Relaxed surfaces of AlN (P63mc)

Miller indices refer to the conventional cell with roughly a = 3.1 Å, c = 15.1 Å. A slab's termination, or an adsorbate's site, needn't be the most stable one. Unless it was free, the lattice is the bulk crystal's, which may come from another functional.

A (11-20) slab (42 Al and 42 N atoms), relaxed in r2SCAN:
84
Lattice="5.3602 0 0 0 15.0829 0 0 0 23.2042" pbc="T T F"
N 5.319 1.855 6.974
N 1.801 4.372 6.971
N 3.638 6.879 6.967
N 0.041 9.397 6.974
N 3.559 11.913 6.971
N 1.723 14.42 6.967
Al 1.576 2.609 7.131
Al 3.412 5.118 7.147
Al 3.784 10.151 7.131
Al 1.948 12.66 7.147
Al 0.117 0.092 7.153
Al 5.243 7.634 7.153
Al 2.644 0 8.451
N 2.631 1.879 8.487
Al 4.409 2.489 8.456
N 4.462 4.384 8.497
Al 0.881 5.021 8.459
N 0.936 6.913 8.498
Al 2.717 7.541 8.451
N 2.73 9.42 8.487
Al 0.951 10.031 8.456
N 0.898 11.926 8.497
Al 4.479 12.562 8.459
N 4.424 14.454 8.498
N 5.311 1.89 10.049
N 1.77 4.401 10.049
N 3.596 6.923 10.049
N 0.049 9.431 10.049
N 3.59 11.942 10.049
N 1.764 14.464 10.049
Al 5.331 0.002 10.065
Al 1.743 2.5 10.061
Al 3.564 5.022 10.064
Al 0.029 7.543 10.065
Al 3.617 10.041 10.061
Al 1.796 12.563 10.064
Al 2.651 -0.001 11.602
N 2.643 1.887 11.602
Al 4.433 2.499 11.602
N 4.458 4.398 11.602
Al 0.889 5.018 11.602
N 0.92 6.916 11.602
Al 2.709 7.54 11.602
N 2.717 9.429 11.602
Al 0.928 10.041 11.602
N 0.903 11.939 11.602
Al 4.471 12.559 11.602
N 4.44 14.457 11.602
Al 5.331 0.002 13.139
Al 1.743 2.5 13.143
Al 3.564 5.022 13.14
Al 0.029 7.543 13.139
Al 3.617 10.041 13.143
Al 1.796 12.563 13.14
N 5.311 1.89 13.155
N 1.77 4.401 13.155
N 3.596 6.923 13.156
N 0.049 9.431 13.155
N 3.59 11.942 13.155
N 1.764 14.464 13.156
N 2.631 1.879 14.717
Al 4.409 2.489 14.748
N 4.462 4.384 14.707
Al 0.881 5.021 14.745
N 0.936 6.913 14.706
N 2.73 9.42 14.717
Al 0.951 10.031 14.748
N 0.898 11.926 14.707
Al 4.479 12.562 14.745
N 4.424 14.454 14.706
Al 2.644 0 14.753
Al 2.717 7.541 14.753
Al 0.117 0.092 16.051
Al 1.576 2.609 16.073
Al 3.412 5.118 16.058
Al 5.243 7.634 16.051
Al 3.784 10.151 16.073
Al 1.948 12.66 16.058
N 5.319 1.855 16.23
N 1.801 4.372 16.233
N 3.638 6.879 16.237
N 0.041 9.397 16.23
N 3.559 11.913 16.233
N 1.723 14.42 16.237

A (21-30) slab (66 Al and 66 N atoms), relaxed in r2SCAN:
132
Lattice="8.1879 0 0 0 15.0829 0 0 0 25.0629" pbc="T T F"
N 8.187 1.853 6.947
Al 0.126 0.124 7.155
N 1.808 4.418 7.295
N 1.689 14.361 7.296
Al 1.514 2.681 7.42
Al 1.928 12.625 7.509
N 3.53 11.875 7.647
N 3.623 6.916 7.676
Al 3.344 5.15 7.78
Al 3.748 10.112 7.862
N 5.239 1.868 7.963
N 5.371 9.394 8.035
Al 6.92 2.628 8.085
Al 5.314 0.137 8.17
Al 5.174 7.611 8.18
N 6.971 14.371 8.183
N 7.028 4.43 8.321
Al 0.508 5.164 8.441
N 0.567 11.795 8.525
Al 7.101 12.589 8.549
N 0.636 7.011 8.697
Al 2.342 0.016 8.891
N 2.319 1.882 8.925
Al 2.364 7.509 8.916
Al 0.696 9.957 8.883
N 2.425 9.421 8.975
Al 4.081 2.528 9.222
N 4.108 4.41 9.316
Al 4.123 12.545 9.289
N 4.082 14.427 9.282
Al 5.891 5.012 9.593
N 5.907 6.925 9.725
Al 5.917 9.993 9.69
N 5.868 11.913 9.68
N 7.58 1.883 9.946
Al 7.612 0.048 10.023
Al 7.675 7.504 10.002
N 7.65 9.42 10.083
Al 1.126 2.55 10.271
N 1.172 4.427 10.316
N 1.158 14.424 10.273
Al 1.215 12.552 10.407
Al 2.91 5.036 10.649
N 2.966 6.941 10.701
Al 2.989 10.014 10.741
N 2.951 11.92 10.663
Al 4.651 0.015 10.999
N 4.643 1.888 10.966
Al 4.714 7.528 11.056
N 4.736 9.428 11.06
Al 6.406 2.513 11.272
N 6.413 14.449 11.305
N 6.424 4.402 11.353
Al 6.436 12.558 11.403
Al 8.186 5.026 11.632
N 0.021 6.923 11.745
N 0.01 11.93 11.687
Al 0.033 10.029 11.78
Al 1.732 0 11.988
N 1.728 1.883 11.959
Al 1.78 7.535 12.03
N 1.794 9.429 12.063
Al 3.479 2.502 12.3
N 3.483 14.45 12.314
N 3.506 4.399 12.35
Al 3.512 12.555 12.384
Al 5.261 5.013 12.679
N 5.29 6.909 12.749
N 5.266 11.94 12.713
Al 5.294 10.043 12.763
N 6.978 1.887 13
Al 6.992 15.077 13.033
Al 7.041 7.541 13.075
N 7.045 9.425 13.103
Al 0.552 2.488 13.282
N 0.564 14.464 13.318
N 0.575 4.389 13.376
Al 0.587 12.568 13.431
Al 2.336 5.017 13.66
N 2.349 11.944 13.709
N 2.359 6.908 13.757
Al 2.366 10.055 13.791
N 4.037 1.887 14.002
Al 4.059 15.069 14.007
Al 4.122 7.557 14.064
N 4.129 9.43 14.097
Al 5.783 2.473 14.322
N 5.822 4.378 14.4
Al 5.863 12.578 14.414
N 5.807 14.483 14.362
Al 7.558 5.011 14.656
N 7.6 11.968 14.747
N 7.614 6.882 14.79
Al 7.646 10.092 14.792
N 1.123 1.878 14.98
Al 1.161 7.589 15.04
N 1.193 9.424 15.117
Al 1.098 15.045 15.061
N 2.865 14.466 15.338
Al 2.856 2.452 15.373
N 2.905 4.372 15.383
Al 2.882 12.554 15.469
N 4.665 11.951 15.747
Al 4.65 5.004 15.773
N 4.69 6.886 15.781
Al 4.692 10.07 15.841
N 6.347 1.88 16.087
N 6.454 9.423 16.138
Al 6.409 15.051 16.147
Al 8.076 2.415 16.18
Al 6.431 7.558 16.172
N 8.137 14.552 16.366
N 0.018 4.253 16.537
Al 1.672 5.048 16.514
Al 0.076 12.705 16.622
N 1.745 11.971 16.742
Al 3.598 0.069 16.883
N 1.802 6.829 16.88
Al 3.459 7.679 16.893
N 3.402 1.852 17.028
Al 1.852 10.17 16.978
N 3.534 9.409 17.1
Al 5.024 2.571 17.201
Al 5.429 12.691 17.283
N 5.242 4.333 17.416
N 5.149 14.457 17.387
Al 6.845 5.084 17.553
Al 7.259 10.223 17.643
N 7.084 6.82 17.767
N 6.965 11.96 17.768
Al 0.459 7.666 17.907
N 0.586 9.395 18.116

A (10-10) slab (24 Al and 24 N atoms), relaxed in r2SCAN:
48
Lattice="3.0947 0 0 0 15.0829 0 0 0 24.6404" pbc="T T F"
N 0 1.865 6.966
Al 0 0.149 7.142
Al 1.547 2.691 7.6
N 1.547 14.3 7.694
N 1.547 4.489 7.89
Al 1.547 12.515 8.098
Al 0 5.228 8.477
N 0 11.677 8.587
N 0 7.153 8.842
Al 0 9.74 8.994
N 1.547 1.893 9.549
Al 1.547 0.07 9.622
Al 1.547 7.498 9.704
N 1.547 9.424 9.83
Al 0 2.601 10.346
N 0 14.388 10.396
N 0 4.469 10.522
Al 0 12.526 10.641
Al 1.547 5.05 11.337
N 1.547 11.918 11.427
N 1.547 6.935 11.553
Al 1.547 10.027 11.619
Al 0 0.009 12.246
N 0 1.892 12.173
Al 0 7.551 12.394
N 0 9.434 12.467
Al 1.547 2.486 13.021
N 1.547 14.477 13.087
N 1.547 4.377 13.214
Al 1.547 12.592 13.304
Al 0 4.984 14
N 0 12.01 14.118
N 0 6.847 14.245
Al 0 10.142 14.294
N 1.547 1.882 14.81
Al 1.547 15.039 14.936
Al 1.547 7.611 15.018
N 1.547 9.435 15.092
Al 0 2.199 15.647
N 0 14.694 15.799
N 0 4.136 16.054
Al 0 12.77 16.164
Al 1.547 4.973 16.543
N 1.547 12.03 16.75
N 1.547 6.758 16.946
Al 1.547 10.232 17.04
Al 0 7.691 17.498
N 0 9.406 17.675

A (11-21) slab (42 Al and 42 N atoms), relaxed in r2SCAN with the first 32 atoms held:
84
Lattice="5.3602 0 0 2.6801 15.162 0 0 0 24.5012" pbc="T T F"
N 4.467 13.919 10.296
Al 2.68 14.539 10.359
N 5.36 1.254 10.552
Al 1.787 1.863 10.614
N 1.787 3.752 10.808
Al 3.573 4.371 10.872
N 3.573 6.259 11.065
Al 5.36 6.879 11.129
N 5.36 8.756 11.322
Al 3.573 9.365 11.384
N 3.573 11.254 11.578
Al 7.147 11.874 11.641
N 7.147 13.761 11.835
Al 5.36 14.381 11.899
N 2.68 1.096 12.091
Al 4.467 1.705 12.154
N 4.467 3.594 12.347
Al 0.893 4.214 12.411
N 6.254 6.101 12.605
Al 2.68 6.721 12.668
N 2.68 8.598 12.861
Al 6.254 9.207 12.923
N 6.254 11.096 13.117
Al 4.467 11.716 13.181
N 4.467 13.603 13.374
Al 2.68 14.223 13.438
N 5.36 0.938 13.631
Al 1.787 1.547 13.693
N 1.787 3.436 13.887
Al 3.573 4.056 13.95
N 3.573 5.943 14.144
Al 5.36 6.563 14.208
N 6.317 11.835 6.915
Al 4.682 12.43 7.165
N 4.397 14.205 7.229
N 5.324 1.521 7.482
Al 2.781 14.899 7.467
Al 1.59 2.23 7.71
N 1.804 4.006 7.747
Al 3.41 4.733 7.99
N 3.612 6.504 8.004
Al 5.216 7.233 8.258
N 5.339 8.994 8.301
Al 3.738 9.741 8.479
N 3.596 11.555 8.469
Al 7.149 12.169 8.465
N 7.128 14.076 8.778
Al 5.344 14.679 8.75
N 2.655 1.393 8.999
Al 4.433 1.991 9.022
N 4.469 3.882 9.267
Al 0.885 4.511 9.28
N 6.278 6.39 9.525
Al 2.688 7.037 9.527
N 2.681 8.914 9.762
Al 6.265 9.544 9.795
N 6.274 11.413 10.041
Al 4.497 12.049 10.103
N 5.373 8.415 14.451
Al 3.593 9.052 14.488
N 3.567 10.923 14.686
Al 7.139 11.53 14.773
N 7.124 13.446 14.933
Al 5.348 14.068 15.023
N 2.671 0.796 15.208
Al 4.448 1.385 15.283
N 4.461 3.314 15.482
Al 0.9 3.853 15.506
N 6.301 5.718 15.649
Al 2.653 6.41 15.651
N 2.656 8.247 15.986
Al 6.232 8.95 16.136
Al 4.643 11.547 16.083
N 6.233 10.762 16.184
Al 2.818 14.04 16.33
N 4.424 13.283 16.44
Al 1.626 1.379 16.633
N 5.363 0.627 16.698
Al 3.403 3.964 16.867
N 1.823 3.147 16.975
Al 5.413 6.263 17.119
N 3.627 5.785 17.21
Al 3.585 7.874 17.531
N 5.387 7.999 17.537
